Relaxed surfaces of Y3HgSe2 (Immm)

Miller indices refer to the conventional cell with roughly a = 4.0 Å, b = 5.9 Å, c = 12.9 Å. A slab's termination, or an adsorbate's site, needn't be the most stable one. Unless it was free, the lattice is the bulk crystal's, which may come from another functional.

A (010) slab (5 Hg, 10 Se and 15 Y atoms), relaxed in r2SCAN+rVV10:
30
Lattice="4.0023 0 0 0 12.7729 0 0 0 27.0748" pbc="T T F"
Se 2.001 2.076 7.509
Hg 2.001 6.386 7.522
Se 2.001 10.697 7.509
Y 0 0 7.79
Y 0 4.127 7.798
Y 0 8.646 7.798
Hg 0 0 10.616
Y 2.001 2.17 10.617
Se 0 4.255 10.61
Y 2.001 6.386 10.551
Se 0 8.518 10.61
Y 2.001 10.602 10.617
Y 0 0 13.537
Se 2.001 2.134 13.537
Y 0 4.214 13.537
Hg 2.001 6.386 13.537
Y 0 8.559 13.537
Se 2.001 10.639 13.537
Hg 0 0 16.459
Y 2.001 2.17 16.457
Se 0 4.255 16.465
Y 2.001 6.386 16.524
Se 0 8.518 16.465
Y 2.001 10.602 16.457
Y 0 0 19.285
Y 0 4.127 19.277
Y 0 8.646 19.277
Se 2.001 2.076 19.565
Hg 2.001 6.386 19.552
Se 2.001 10.697 19.565

A (103) slab (5 Hg, 10 Se and 15 Y atoms), relaxed in r2SCAN+rVV10:
30
Lattice="5.8874 0 0 -2.9437 8.7652 0 0 0 27.0494" pbc="T T F"
Se 2.944 3.099 7.516
Se 0 0.161 7.556
Y 0 3.029 7.719
Hg 0 6.028 7.711
Y 2.944 6.034 7.842
Y 2.944 0.258 7.867
Y 0 0.352 10.552
Se 2.944 0.378 10.639
Hg 0 3.312 10.582
Y 2.944 3.291 10.561
Se 2.944 6.224 10.651
Y 0 6.262 10.669
Hg 0 0.541 13.525
Y 2.944 0.541 13.525
Y 0 3.5 13.536
Se 2.944 3.469 13.497
Y 2.944 6.348 13.514
Se 0 6.379 13.552
Se 2.944 0.705 16.41
Se 0 3.624 16.398
Y 2.944 3.586 16.381
Y 0 0.731 16.497
Hg 2.944 6.536 16.468
Y 0 6.557 16.488
Y 2.944 0.825 19.182
Y 0 3.813 19.207
Hg 2.944 3.82 19.339
Y 2.944 6.819 19.331
Se 0 0.922 19.493
Se 0 6.749 19.533
